Relaxed structures: Im-3m Na(110) on P63mc Ru7B3(10-10)

11 cells of Na(110) on 4 of Ru7B3(10-10), with [3-3-1] along [0001]; the film is strained by +3.8% and −0.8% in the plane and −0.4% along its normal. The learned potential PET-MAD placed the film on the substrate, for up to three pairs of terminations. DFT then relaxed up to 6 Å on each side of the interface, with the rest of the substrate held and the rest of the film rigid, and the same atoms of each slab alone.

The interface (B48Na44Ru112), relaxed in r2SCAN+rVV10:
204
Lattice="9.3991 0 0 0 14.9073 0 0 0 35.84" pbc="T T F"
Ru 4.494 3.723 6.783
Ru 9.193 3.723 6.783
Ru 4.494 11.177 6.783
Ru 9.193 11.177 6.783
Ru 3.14 1.412 7.012
Ru 7.839 1.412 7.012
B 1.051 2.009 7.042
B 5.75 2.009 7.042
B 1.043 5.44 7.036
B 5.742 5.44 7.036
Ru 3.135 6.035 7.008
Ru 7.835 6.035 7.008
Ru 3.14 8.865 7.012
Ru 7.839 8.865 7.012
B 1.051 9.462 7.042
B 5.75 9.462 7.042
B 1.043 12.893 7.036
B 5.742 12.893 7.036
Ru 3.135 13.489 7.008
Ru 7.835 13.489 7.008
Ru 0.876 7.452 7.653
Ru 5.575 7.452 7.653
Ru 0.876 14.905 7.653
Ru 5.575 14.905 7.653
Ru 2.194 3.724 7.929
Ru 6.894 3.724 7.929
Ru 2.194 11.177 7.929
Ru 6.894 11.177 7.929
B 3.547 7.448 8.434
B 8.246 7.448 8.434
B 3.547 14.902 8.434
B 8.246 14.902 8.434
Ru 4.657 2.343 8.949
Ru 9.356 2.343 8.949
Ru 4.656 5.108 8.946
Ru 9.356 5.108 8.946
Ru 4.657 9.796 8.949
Ru 9.356 9.796 8.949
Ru 4.656 12.562 8.946
Ru 9.356 12.562 8.946
Ru 2.295 1.428 9.502
Ru 6.994 1.428 9.502
Ru 2.293 6.022 9.504
Ru 6.992 6.022 9.504
Ru 2.295 8.882 9.502
Ru 6.994 8.882 9.502
Ru 2.293 13.476 9.504
Ru 6.992 13.476 9.504
B 1.32 3.728 9.905
B 6.019 3.728 9.905
B 1.32 11.182 9.905
B 6.019 11.182 9.905
Ru 0.004 0 10.252
Ru 4.704 0 10.252
Ru 0.004 7.453 10.252
Ru 4.704 7.453 10.252
Ru 3.165 3.726 10.891
Ru 7.864 3.726 10.891
Ru 3.165 11.18 10.891
Ru 7.864 11.18 10.891
B 3.594 1.61 11.179
B 8.293 1.61 11.179
B 3.594 5.843 11.179
B 8.293 5.843 11.179
B 3.594 9.064 11.179
B 8.293 9.064 11.179
B 3.594 13.296 11.179
B 8.293 13.296 11.179
Ru 0.83 2.366 11.613
Ru 5.529 2.366 11.613
Ru 0.83 5.087 11.613
Ru 5.529 5.087 11.613
Ru 0.83 9.82 11.613
Ru 5.529 9.82 11.613
Ru 0.83 12.541 11.613
Ru 5.529 12.541 11.613
Ru 2.355 0 11.843
Ru 7.054 0 11.843
Ru 2.355 7.454 11.843
Ru 7.054 7.454 11.843
Ru 0.005 0 12.954
Ru 4.705 0 12.954
Ru 0.005 7.454 12.954
Ru 4.705 7.454 12.954
Ru 3.188 2.38 13.199
Ru 7.888 2.381 13.197
Ru 3.191 5.064 13.196
Ru 7.89 5.066 13.194
Ru 3.194 9.842 13.196
Ru 7.89 9.842 13.193
Ru 3.187 12.527 13.2
Ru 7.892 12.529 13.195
B 1.259 1.601 13.63
B 5.954 1.605 13.63
B 1.257 5.843 13.618
B 5.958 5.846 13.62
B 1.26 9.063 13.616
B 5.958 9.061 13.619
B 1.256 13.305 13.63
B 5.957 13.305 13.63
Ru 0.856 3.718 13.916
Ru 5.55 3.725 13.908
Ru 0.858 11.187 13.917
Ru 5.55 11.185 13.908
Ru 7.017 0.003 14.601
Ru 2.336 7.453 14.557
Ru 7.035 7.454 14.564
Ru 2.335 14.905 14.59
B 3.73 3.716 14.948
B 8.422 3.73 14.933
B 3.729 11.192 14.946
B 8.422 11.178 14.928
Ru 4.633 1.43 15.31
Ru 9.33 1.412 15.302
Ru 4.64 6.016 15.294
Ru 9.341 6.019 15.292
Ru 4.644 8.889 15.295
Ru 9.343 8.889 15.289
Ru 4.635 13.478 15.312
Ru 9.335 13.498 15.307
Ru 2.287 2.345 15.916
Ru 6.99 2.367 15.879
Ru 2.294 5.097 15.885
Ru 6.992 5.111 15.884
Ru 2.297 9.807 15.885
Ru 6.994 9.8 15.882
Ru 6.994 12.543 15.869
Ru 2.288 12.558 15.925
B 1.194 -0.001 16.414
B 5.826 0.003 16.448
B 1.177 7.456 16.355
B 5.866 7.451 16.383
Ru 4.446 3.73 16.944
Ru 9.165 3.744 16.925
Ru 4.456 11.177 16.938
Ru 9.18 11.166 16.915
Ru 3.217 7.455 17.119
Ru 7.924 7.452 17.118
Ru 7.885 0.005 17.191
Ru 3.229 14.905 17.192
Ru 0.698 1.391 17.846
B 8.016 2.084 17.793
B 8.036 5.429 17.829
Ru 0.763 6.092 17.834
Ru 5.423 6.074 17.847
Ru 0.753 8.817 17.834
Ru 5.443 8.835 17.848
B 3.329 9.484 17.847
B 8.027 9.475 17.822
B 8.043 12.828 17.764
Ru 5.458 1.448 17.864
B 3.327 2.039 17.919
B 3.301 5.427 17.855
B 3.331 12.86 17.918
Ru 0.717 13.522 17.862
Ru 5.465 13.461 17.861
Ru 2.032 3.723 18.122
Ru 6.738 3.777 18.125
Ru 2.043 11.161 18.132
Ru 6.756 11.153 18.112
Na 7.332 7.352 19.941
Na 4.388 3.969 20.027
Na 2.854 7.568 19.96
Na 4.522 10.97 20.011
Na 9.197 4.409 20.066
Na 9.062 10.439 20.085
Na 7.634 13.509 20.183
Na 4.342 14.878 20.152
Na 7.381 1.734 20.285
Na 1.723 1.622 20.499
Na 1.821 12.945 20.538
Na 6.905 4.747 22.937
Na 6.018 8.963 23.002
Na 0.109 7.476 23.067
Na 2.493 10.235 23.059
Na 5.162 12.979 23.172
Na 4.447 2.031 23.25
Na 1.008 3.514 23.337
Na 3.558 6.13 23.255
Na 8.565 11.677 23.357
Na 7.88 0.703 23.454
Na 1.817 14.4 23.513
Na 4.743 0.074 26.224
Na 1.325 1.429 26.224
Na 7.306 2.785 26.224
Na 3.888 4.14 26.224
Na 0.47 5.495 26.224
Na 6.452 6.85 26.224
Na 3.034 8.205 26.224
Na 9.015 9.561 26.224
Na 5.597 10.916 26.224
Na 2.179 12.271 26.224
Na 8.16 13.626 26.224
Na 7.733 0.756 29.168
Na 4.316 2.111 29.168
Na 0.898 3.466 29.168
Na 6.879 4.821 29.168
Na 3.461 6.177 29.168
Na 0.043 7.532 29.168
Na 6.024 8.887 29.168
Na 2.607 10.242 29.168
Na 8.588 11.598 29.168
Na 5.17 12.953 29.168
Na 1.752 14.308 29.168

The strained slab of Im-3m Na(110) alone (Na44), relaxed in r2SCAN+rVV10:
44
Lattice="9.3991 0 0 0 14.9073 0 0 0 22.4" pbc="T T F"
Na 4.739 0.073 6.819
Na 1.317 1.429 6.818
Na 7.31 2.775 6.817
Na 3.888 4.13 6.801
Na 0.463 5.479 6.812
Na 6.451 6.842 6.797
Na 3.024 8.198 6.801
Na 9.007 9.56 6.803
Na 5.589 10.917 6.802
Na 2.166 12.275 6.808
Na 8.159 13.629 6.805
Na 7.72 0.743 9.715
Na 4.307 2.115 9.707
Na 0.885 3.454 9.713
Na 6.872 4.815 9.706
Na 3.445 6.165 9.705
Na 0.044 7.526 9.703
Na 6.023 8.876 9.704
Na 2.592 10.234 9.709
Na 8.577 11.597 9.708
Na 5.154 12.938 9.71
Na 1.741 14.301 9.716
Na 4.726 0.07 12.658
Na 1.309 1.426 12.658
Na 7.29 2.781 12.658
Na 3.872 4.136 12.658
Na 0.454 5.491 12.658
Na 6.435 6.846 12.658
Na 3.018 8.202 12.658
Na 8.999 9.557 12.658
Na 5.581 10.912 12.658
Na 2.163 12.267 12.658
Na 8.144 13.623 12.658
Na 7.717 0.752 15.603
Na 4.3 2.107 15.603
Na 0.882 3.462 15.603
Na 6.863 4.818 15.603
Na 3.445 6.173 15.603
Na 0.027 7.528 15.603
Na 6.008 8.883 15.603
Na 2.591 10.239 15.603
Na 8.572 11.594 15.603
Na 5.154 12.949 15.603
Na 1.736 14.304 15.603

The interface (B48Na44Ru112), relaxed in r2SCAN+rVV10:
204
Lattice="9.3991 0 0 0 14.9073 0 0 0 35.84" pbc="T T F"
Ru 3.181 1.348 6.821
Ru 7.88 1.348 6.821
Ru 3.178 6.097 6.82
Ru 7.878 6.097 6.82
Ru 3.181 8.801 6.821
Ru 7.88 8.801 6.821
Ru 3.178 13.551 6.82
Ru 7.878 13.551 6.82
B 1.238 2.057 7.114
B 5.938 2.057 7.114
B 1.236 5.39 7.107
B 5.935 5.39 7.107
B 1.238 9.511 7.114
B 5.938 9.511 7.114
B 1.236 12.844 7.107
B 5.935 12.844 7.107
Ru 0.914 7.45 7.415
Ru 5.614 7.45 7.415
Ru 0.914 14.904 7.415
Ru 5.614 14.904 7.415
Ru 2.284 3.725 7.929
Ru 6.984 3.725 7.929
Ru 2.284 11.179 7.929
Ru 6.984 11.179 7.929
B 3.606 7.449 8.271
B 8.306 7.449 8.271
B 3.606 14.902 8.271
B 8.306 14.902 8.271
Ru 4.648 2.34 8.738
Ru 9.347 2.34 8.738
Ru 4.647 5.108 8.737
Ru 9.347 5.108 8.737
Ru 4.648 9.794 8.738
Ru 9.347 9.794 8.738
Ru 4.647 12.562 8.737
Ru 9.347 12.562 8.737
Ru 2.317 1.415 9.299
Ru 7.017 1.415 9.299
Ru 2.315 6.034 9.3
Ru 7.015 6.034 9.3
Ru 2.317 8.869 9.299
Ru 7.017 8.869 9.299
Ru 2.315 13.487 9.3
Ru 7.015 13.487 9.3
B 1.246 3.726 9.762
B 5.945 3.726 9.762
B 1.246 11.18 9.762
B 5.945 11.18 9.762
Ru 0.02 0 10.095
Ru 4.72 0 10.095
Ru 0.02 7.453 10.095
Ru 4.72 7.453 10.095
Ru 3.187 3.725 10.655
Ru 7.886 3.725 10.655
Ru 3.187 11.179 10.655
Ru 7.886 11.179 10.655
B 3.599 1.609 11.005
B 8.299 1.609 11.005
B 3.599 5.843 11.004
B 8.298 5.843 11.004
B 3.599 9.062 11.005
B 8.299 9.062 11.005
B 3.599 13.297 11.004
B 8.298 13.297 11.004
Ru 0.839 2.356 11.425
Ru 5.539 2.356 11.425
Ru 0.84 5.098 11.424
Ru 5.54 5.098 11.424
Ru 0.839 9.81 11.425
Ru 5.539 9.81 11.425
Ru 0.84 12.551 11.424
Ru 5.54 12.551 11.424
Ru 2.355 0 11.659
Ru 7.054 0 11.659
Ru 2.355 7.454 11.659
Ru 7.054 7.454 11.659
Ru 0.005 0 12.77
Ru 4.705 0 12.77
Ru 0.005 7.454 12.77
Ru 4.705 7.454 12.77
Ru 3.18 2.366 13
Ru 7.879 2.366 13
Ru 3.18 5.087 13
Ru 7.879 5.087 13
Ru 3.18 9.82 13
Ru 7.879 9.82 13
Ru 3.18 12.541 13
Ru 7.879 12.541 13
B 1.258 1.593 13.443
B 5.959 1.597 13.444
B 1.263 5.859 13.438
B 5.955 5.858 13.445
B 1.271 9.044 13.436
B 5.955 9.047 13.441
B 1.261 13.316 13.443
B 5.96 13.313 13.441
Ru 0.873 3.724 13.773
Ru 5.557 3.729 13.767
Ru 0.877 11.182 13.767
Ru 5.562 11.178 13.765
Ru 2.35 0.003 14.409
Ru 7.052 0.002 14.406
Ru 2.361 7.449 14.406
Ru 7.044 7.456 14.399
B 3.553 3.722 14.629
B 8.26 3.735 14.621
B 3.56 11.183 14.627
B 8.26 11.177 14.613
Ru 4.664 1.404 15.133
Ru 9.367 1.408 15.138
Ru 4.665 6.039 15.143
Ru 9.371 6.051 15.13
Ru 4.678 8.865 15.146
Ru 9.372 8.85 15.12
Ru 4.668 13.502 15.135
Ru 9.374 13.511 15.14
Ru 7.025 2.333 15.742
Ru 7.029 12.575 15.74
Ru 2.325 2.334 15.788
Ru 2.33 5.126 15.777
Ru 7.027 5.116 15.764
Ru 2.336 9.778 15.77
Ru 7.034 9.796 15.756
Ru 2.33 12.57 15.775
B 1.151 0.008 16.292
B 5.824 7.447 16.302
B 1.168 7.45 16.265
B 5.842 14.899 16.285
Ru 4.623 3.733 16.418
Ru 9.335 3.723 16.405
Ru 4.633 11.172 16.411
Ru 9.351 11.186 16.385
Ru 7.867 7.454 16.922
Ru 7.873 0.007 16.981
Ru 3.195 7.456 16.976
Ru 3.177 14.905 16.962
B 8.143 2.106 17.639
B 8.2 12.788 17.555
Ru 0.737 1.492 17.731
Ru 5.468 1.515 17.713
Ru 5.459 5.947 17.734
Ru 0.765 5.961 17.73
Ru 0.743 8.95 17.707
Ru 5.507 8.975 17.731
B 3.453 9.518 17.73
Ru 0.78 13.416 17.739
Ru 5.451 13.392 17.726
B 3.364 1.99 17.79
B 3.42 5.389 17.755
B 8.062 5.466 17.759
B 8.054 9.454 17.754
B 3.368 12.904 17.794
Ru 2.01 3.735 18.04
Ru 6.711 3.718 18.023
Ru 2.019 11.16 18.023
Ru 6.724 11.217 18.032
Ru 9.028 3.874 18.944
Ru 9.035 11.082 18.928
Ru 4.327 3.6 18.964
Ru 4.335 11.236 18.959
Na 8.412 7.472 19.798
Na 4.156 0.035 19.888
Na 4.138 7.599 19.89
Na 7.787 13.623 19.946
Na 7.348 1.728 20.168
Na 1.607 1.873 20.483
Na 1.967 5.315 20.53
Na 1.753 9.453 20.465
Na 1.906 12.813 20.476
Na 6.386 5.147 20.566
Na 6.569 10.083 20.67
Na 5.18 2.162 22.722
Na 5.762 12.978 22.666
Na 9.192 11.341 22.804
Na 8.39 4.396 22.903
Na 3.741 10.15 23.055
Na 8.663 0.503 23.266
Na 4.398 5.986 23.273
Na 1.079 7.408 23.324
Na 7.034 8.298 23.375
Na 2.629 14.269 23.438
Na 2.092 3.258 23.47
Na 2.32 1.225 26.155
Na 8.301 2.58 26.155
Na 4.883 3.936 26.155
Na 1.465 5.291 26.155
Na 7.446 6.646 26.155
Na 4.029 8.001 26.155
Na 0.611 9.356 26.155
Na 6.592 10.711 26.155
Na 3.174 12.067 26.155
Na 9.155 13.422 26.155
Na 5.737 14.777 26.155
Na 8.728 0.551 29.099
Na 5.31 1.907 29.099
Na 1.893 3.262 29.099
Na 7.874 4.617 29.099
Na 4.456 5.972 29.099
Na 1.038 7.327 29.099
Na 7.019 8.683 29.099
Na 3.602 10.038 29.099
Na 0.184 11.393 29.099
Na 6.165 12.748 29.099
Na 2.747 14.104 29.099

The interface (B48Na44Ru112), relaxed in r2SCAN+rVV10:
204
Lattice="9.3991 0 0 0 14.9073 0 0 0 36" pbc="T T F"
Ru 1.922 3.712 6.558
Ru 6.622 3.712 6.558
Ru 1.922 11.166 6.558
Ru 6.622 11.166 6.558
Ru 4.336 3.729 7.281
Ru 9.036 3.729 7.281
Ru 4.336 11.182 7.281
Ru 9.036 11.182 7.281
Ru 3.083 1.491 7.69
Ru 7.782 1.491 7.69
B 1.013 2.025 7.697
B 5.713 2.025 7.697
B 1.014 5.42 7.695
B 5.713 5.42 7.695
Ru 3.076 5.961 7.689
Ru 7.776 5.961 7.689
Ru 3.083 8.945 7.69
Ru 7.782 8.945 7.69
B 1.013 9.479 7.697
B 5.713 9.479 7.697
B 1.014 12.874 7.695
B 5.713 12.874 7.695
Ru 3.076 13.415 7.689
Ru 7.776 13.415 7.689
Ru 0.832 -0.001 8.379
Ru 5.532 -0.001 8.379
Ru 0.832 7.453 8.379
Ru 5.532 7.453 8.379
Ru 2.33 3.727 9.017
Ru 7.029 3.727 9.017
Ru 2.33 11.181 9.017
Ru 7.029 11.181 9.017
B 3.523 7.449 9.135
B 8.223 7.449 9.135
B 3.523 14.903 9.135
B 8.223 14.903 9.135
Ru 0.001 2.327 9.623
Ru 4.7 2.327 9.623
Ru 0.001 5.122 9.621
Ru 4.701 5.122 9.621
Ru 0.001 9.781 9.623
Ru 4.7 9.781 9.623
Ru 0.001 12.576 9.621
Ru 4.701 12.576 9.621
Ru 2.329 1.396 10.237
Ru 7.028 1.396 10.237
Ru 2.326 6.054 10.24
Ru 7.026 6.054 10.24
Ru 2.329 8.85 10.237
Ru 7.028 8.85 10.237
Ru 2.326 13.508 10.24
Ru 7.026 13.508 10.24
B 1.201 3.728 10.772
B 5.9 3.728 10.772
B 1.201 11.181 10.772
B 5.9 11.181 10.772
Ru 0.029 0 10.975
Ru 4.728 0 10.975
Ru 0.029 7.454 10.975
Ru 4.728 7.454 10.975
Ru 3.222 3.726 11.604
Ru 7.922 3.726 11.604
Ru 3.222 11.179 11.604
Ru 7.922 11.179 11.604
B 3.594 1.607 11.934
B 8.294 1.607 11.934
B 3.594 5.847 11.934
B 8.294 5.847 11.934
B 3.594 9.06 11.934
B 8.294 9.06 11.934
B 3.594 13.3 11.934
B 8.294 13.3 11.934
Ru 0.83 2.366 12.373
Ru 5.529 2.366 12.373
Ru 0.83 5.087 12.373
Ru 5.529 5.087 12.373
Ru 0.83 9.82 12.373
Ru 5.529 9.82 12.373
Ru 0.83 12.541 12.373
Ru 5.529 12.541 12.373
Ru 2.355 0 12.603
Ru 7.054 0 12.603
Ru 2.355 7.454 12.603
Ru 7.054 7.454 12.603
Ru 4.701 0.002 13.712
Ru 9.395 -0.001 13.698
Ru 4.701 7.453 13.713
Ru 9.393 7.455 13.699
Ru 3.181 2.369 13.949
Ru 7.887 2.381 13.921
Ru 7.887 5.07 13.92
Ru 7.888 9.841 13.923
Ru 3.182 12.54 13.948
Ru 7.889 12.524 13.924
Ru 3.186 5.083 13.95
Ru 3.189 9.825 13.95
B 1.254 1.594 14.387
B 5.94 1.611 14.39
B 5.938 5.843 14.39
B 1.263 5.861 14.381
B 1.265 9.049 14.382
B 5.937 9.068 14.389
B 1.255 13.313 14.389
B 5.939 13.297 14.388
Ru 0.859 3.726 14.693
Ru 5.527 3.727 14.732
Ru 0.865 11.182 14.677
Ru 5.529 11.183 14.732
Ru 7.041 7.458 15.279
Ru 7.039 14.905 15.284
Ru 2.329 0.002 15.364
Ru 2.337 7.454 15.365
B 8.347 3.725 15.644
B 3.504 11.187 15.65
B 3.507 3.724 15.653
B 8.383 11.185 15.665
Ru 9.371 6.009 16.043
Ru 9.371 8.913 16.041
Ru 4.62 1.4 16.112
Ru 9.37 1.442 16.058
Ru 4.625 6.067 16.112
Ru 4.627 8.843 16.112
Ru 4.621 13.513 16.107
Ru 9.37 13.454 16.062
Ru 7.001 2.325 16.556
Ru 7.001 5.129 16.553
Ru 7.002 9.789 16.555
Ru 7 12.578 16.562
Ru 2.282 2.33 16.743
Ru 2.292 5.131 16.735
Ru 2.295 9.782 16.732
Ru 2.284 12.578 16.741
B 5.878 0.007 17.147
B 1.143 7.456 17.217
B 5.888 7.455 17.151
B 1.135 14.902 17.235
Ru 4.697 3.735 17.4
Ru 4.698 11.179 17.393
Ru 9.183 3.725 17.542
Ru 9.16 11.186 17.596
Ru 7.938 7.46 17.784
Ru 7.928 14.904 17.802
Ru 3.115 0.006 17.961
Ru 3.101 7.455 18.024
B 3.774 2.018 18.242
B 3.781 5.449 18.239
B 3.783 9.461 18.232
B 3.772 12.899 18.229
B 7.932 2.107 18.469
B 7.922 5.346 18.471
B 7.908 9.571 18.49
B 7.913 12.79 18.499
Ru 0.558 1.417 18.637
Ru 5.733 1.417 18.62
Ru 0.56 6.025 18.606
Ru 5.749 6.05 18.624
Ru 0.561 8.884 18.604
Ru 5.747 8.863 18.623
Ru 0.553 13.496 18.647
Ru 5.72 13.507 18.613
Na 2.374 11.185 19.625
Na 2.337 3.738 19.655
Na 5.651 11.222 20.321
Na 5.564 3.732 20.352
Na 8.665 3.705 20.513
Na 7.801 7.44 20.645
Na 8.786 11.105 20.582
Na 4.117 0.038 20.687
Na 7.559 14.788 20.659
Na 4.527 7.478 20.869
Na 1.623 7.474 20.965
Na 1.172 0.183 21.437
Na 2.457 11.104 23.363
Na 3.85 2.828 23.533
Na 0.723 4.666 23.509
Na 7.499 1.818 23.633
Na 6.559 5.654 23.572
Na 5.897 9.771 23.587
Na 8.544 12.681 23.72
Na 5.104 13.757 23.686
Na 9.256 8.591 23.776
Na 3.285 7.125 24.038
Na 4.523 1.027 26.608
Na 1.105 2.383 26.608
Na 7.086 3.738 26.608
Na 3.668 5.093 26.608
Na 0.25 6.448 26.608
Na 6.231 7.803 26.608
Na 2.814 9.159 26.608
Na 8.795 10.514 26.608
Na 5.377 11.869 26.608
Na 1.959 13.224 26.608
Na 7.94 14.579 26.608
Na 1.532 0.354 29.553
Na 7.513 1.709 29.553
Na 4.096 3.064 29.553
Na 0.678 4.42 29.553
Na 6.659 5.775 29.553
Na 3.241 7.13 29.553
Na 9.222 8.485 29.553
Na 5.804 9.84 29.553
Na 2.387 11.195 29.553
Na 8.368 12.551 29.553
Na 4.95 13.906 29.553
